Relaxed structures: R-3m CaCN2(01-12) on P42/mnm MgF2(110)

3 cells of CaCN2(01-12) on 3 of MgF2(110), with [20-2-1] along [1-10]; the film is strained by +1.5% and −1.9% in the plane and +0.9% along its normal. The learned potential PET-MAD placed the film on the substrate, for up to three pairs of terminations. DFT then relaxed up to 6 Å on each side of the interface, with the rest of the substrate held and the rest of the film rigid, and the same atoms of each slab alone.

The interface (21 C, 21 Ca, 72 F, 36 Mg and 42 N atoms), relaxed in r2SCAN+rVV10:
192
Lattice="0 6.4861 0 -9.08 0 0 0 0 51.84" pbc="T T F"
F -6.056 0.006 6.541
F -3.029 0.006 6.541
F -0.003 0.006 6.541
Mg -7.568 0.001 7.692
Mg -4.542 0.001 7.692
Mg -1.515 0.001 7.692
F -7.565 2.018 7.74
F -4.538 2.018 7.74
F -1.512 2.018 7.74
F -7.565 4.469 7.728
F -4.538 4.469 7.728
F -1.511 4.469 7.728
Mg -9.078 3.244 7.947
Mg -6.052 3.244 7.947
Mg -3.025 3.244 7.947
F -6.055 6.482 9.098
F -3.029 6.482 9.098
F -0.002 6.482 9.098
F -6.053 3.248 9.854
F -3.027 3.248 9.854
F 0 3.248 9.854
Mg -6.053 0 11.071
Mg -3.026 0 11.071
Mg 0 0 11.071
F -7.566 1.288 11.104
F -4.54 1.288 11.104
F -1.513 1.288 11.104
F -7.566 5.201 11.109
F -4.539 5.201 11.109
F -1.513 5.201 11.109
Mg -7.567 3.245 11.151
Mg -4.54 3.245 11.151
Mg -1.513 3.245 11.151
F -6.053 3.243 12.402
F -3.027 3.243 12.402
F 0 3.243 12.402
F -6.053 0 13.085
F -3.027 0 13.085
F 0 0 13.085
Mg -7.567 0 14.365
Mg -4.54 0 14.365
Mg -1.513 0 14.365
F -7.567 1.963 14.365
F -4.54 1.963 14.365
F -1.513 1.963 14.365
Mg -6.053 3.243 14.365
Mg -3.027 3.243 14.365
Mg 0 3.243 14.365
F -7.567 4.523 14.365
F -4.54 4.523 14.365
F -1.513 4.523 14.365
F -6.053 0 15.645
F -3.027 0 15.645
F 0 0 15.645
F -6.053 3.243 16.328
F -3.027 3.243 16.328
F 0 3.243 16.328
Mg -6.053 0 17.608
Mg -3.027 0 17.608
Mg 0 0 17.608
F -7.567 1.28 17.608
F -4.54 1.28 17.608
F -1.513 1.28 17.608
Mg -7.567 3.243 17.608
Mg -4.54 3.243 17.608
Mg -1.513 3.243 17.608
F -7.567 5.206 17.608
F -4.54 5.206 17.608
F -1.513 5.206 17.608
F -6.053 3.243 18.888
F -3.027 3.243 18.888
F 0 3.243 18.888
F -6.053 0 19.571
F -3.027 0 19.571
F 0 0 19.571
Mg -7.596 0.002 20.848
Mg -4.51 0.001 20.849
F -1.511 1.955 20.846
Mg -6.053 3.243 20.815
F -1.514 4.535 20.848
Mg -1.513 0.002 20.904
F -7.584 1.967 20.867
F -4.523 1.966 20.866
Mg -3.009 3.243 20.874
Mg -0.017 3.246 20.874
F -7.581 4.523 20.869
F -4.524 4.522 20.87
F -6.055 0.01 22.053
F -3.005 0.015 22.227
F -0.02 6.479 22.229
F -6.053 3.238 22.75
F -2.942 3.247 22.856
F -0.081 3.241 22.855
Mg -6.051 0.004 23.938
F -7.502 1.271 24.016
Mg -7.548 3.218 24.002
Mg -4.553 3.279 24.003
F -4.601 5.221 23.977
F -4.614 1.304 24.076
F -7.494 5.194 24.066
Mg -9.011 0.004 24.289
Mg -1.513 3.242 24.344
Mg -3.101 6.484 24.289
F -1.522 1.242 24.434
F -1.507 5.244 24.447
F -6.049 3.274 25.344
F -3.218 3.241 25.383
F -8.886 3.25 25.377
N -8.373 0.009 26.394
N -3.764 6.432 26.369
C -7.7 0.874 26.977
C -4.409 5.585 27.014
Ca -4.495 2.326 27.195
Ca -7.619 4.131 27.192
Ca -1.53 6.421 27.375
N -7.035 1.708 27.574
N -2.163 2.126 27.713
C -1.532 3.162 27.672
N -0.898 4.215 27.72
N -5.032 4.782 27.697
N -4.658 1.831 29.615
N -7.675 4.074 29.648
N -1.757 6.247 29.788
Ca -7.048 1.777 30.09
C -4.042 2.749 30.149
Ca -4.142 5.971 30.1
C -1.073 0.683 30.223
Ca -1.012 3.937 30.157
C -7.086 5.012 30.168
N -0.369 1.6 30.634
N -3.434 3.688 30.656
N -6.492 5.96 30.673
N -6.859 2.033 32.542
N -0.806 4.195 32.542
N -3.832 6.357 32.542
C -3.238 0.814 33.058
Ca -0.21 1.895 33.057
C -6.265 2.976 33.058
Ca -3.236 4.057 33.057
C -0.212 5.138 33.058
Ca -6.263 6.219 33.057
N -2.643 1.758 33.573
N -5.67 3.92 33.573
N -8.696 6.082 33.573
N -9.076 2.109 35.489
N -3.022 4.271 35.489
N -6.049 6.433 35.489
C -5.455 0.89 36.005
Ca -2.426 1.971 36.004
C -8.482 3.053 36.005
Ca -5.453 4.133 36.004
C -2.428 5.215 36.005
Ca -8.48 6.295 36.004
N -4.86 1.834 36.52
N -7.886 3.996 36.52
N -1.833 6.158 36.52
N -8.266 0.023 38.436
N -2.212 2.185 38.436
N -5.239 4.347 38.436
C -7.671 0.967 38.952
Ca -4.643 2.047 38.951
C -1.618 3.129 38.952
Ca -7.67 4.209 38.951
C -4.645 5.291 38.952
Ca -1.616 6.371 38.951
N -7.076 1.91 39.466
N -1.023 4.072 39.466
N -4.05 6.234 39.466
N -1.415 0.209 41.373
N -4.442 2.371 41.373
N -7.468 4.533 41.373
Ca -3.81 0.056 41.912
C -0.787 1.133 41.874
Ca -6.837 2.218 41.912
C -3.814 3.295 41.874
Ca -0.783 4.38 41.912
C -6.841 5.457 41.874
N -0.159 2.057 42.376
N -3.186 4.219 42.376
N -6.213 6.381 42.376
N -3.651 0.282 44.397
N -6.678 2.444 44.397
N -0.624 4.606 44.397
Ca -6.064 0.105 44.762
C -2.999 1.241 44.833
Ca -0.011 2.267 44.762
C -6.025 3.403 44.833
Ca -3.038 4.429 44.762
C -9.052 5.565 44.833
N -8.41 0.025 45.248
N -2.357 2.187 45.248
N -5.383 4.348 45.248

The strained slab of R-3m CaCN2(01-12) alone (21 C, 21 Ca and 42 N atoms), relaxed in r2SCAN+rVV10:
84
Lattice="0 6.4861 0 -9.08 0 0 0 0 32" pbc="T T F"
N -2.489 1.787 6.806
N -5.515 3.949 6.806
N -8.542 6.111 6.806
C -7.897 0.573 7.218
C -1.844 2.735 7.218
C -4.87 4.897 7.218
Ca -4.83 1.712 7.262
Ca -7.857 3.874 7.262
Ca -1.803 6.036 7.262
N -7.242 1.537 7.638
N -1.188 3.7 7.638
N -4.215 5.862 7.638
N -4.688 1.909 9.643
N -7.715 4.071 9.643
N -1.661 6.233 9.643
C -1.033 0.676 10.143
Ca -7.09 1.752 10.104
C -4.06 2.838 10.143
Ca -1.036 3.914 10.104
C -7.087 5 10.143
Ca -4.063 6.076 10.104
N -0.405 1.605 10.639
N -3.432 3.767 10.639
N -6.458 5.929 10.639
N -6.848 2.057 12.539
N -0.795 4.219 12.539
N -3.822 6.381 12.539
C -3.228 0.839 13.055
Ca -0.199 1.919 13.054
C -6.254 3.001 13.055
Ca -3.226 4.081 13.054
C -0.201 5.163 13.055
Ca -6.253 6.243 13.054
N -2.632 1.782 13.57
N -5.659 3.944 13.57
N -8.686 6.106 13.57
N -9.065 2.133 15.486
N -3.012 4.295 15.486
N -6.038 6.457 15.486
C -5.444 0.915 16.002
Ca -2.416 1.995 16.001
C -8.471 3.077 16.002
Ca -5.443 4.158 16.001
C -2.418 5.239 16.002
Ca -8.469 6.319 16.001
N -4.849 1.858 16.517
N -7.876 4.02 16.517
N -1.822 6.182 16.517
N -8.255 0.048 18.433
N -2.202 2.21 18.433
N -5.229 4.372 18.433
C -7.661 0.991 18.948
Ca -4.633 2.072 18.948
C -1.608 3.153 18.948
Ca -7.659 4.234 18.948
C -4.634 5.315 18.948
Ca -1.606 6.396 18.948
N -7.066 1.935 19.463
N -1.012 4.097 19.463
N -4.039 6.259 19.463
N -1.405 0.234 21.37
N -4.431 2.396 21.37
N -7.458 4.558 21.37
Ca -3.8 0.08 21.909
C -0.777 1.157 21.871
Ca -6.826 2.242 21.909
C -3.804 3.32 21.871
Ca -0.773 4.404 21.909
C -6.83 5.481 21.871
N -0.149 2.082 22.373
N -3.175 4.244 22.373
N -6.202 6.406 22.373
N -3.641 0.306 24.394
N -6.667 2.468 24.394
N -0.614 4.63 24.394
Ca -6.054 0.129 24.759
C -2.988 1.265 24.829
Ca 0 2.291 24.759
C -6.015 3.427 24.829
Ca -3.027 4.453 24.759
C -9.042 5.589 24.829
N -8.4 0.049 25.245
N -2.346 2.211 25.245
N -5.373 4.373 25.245
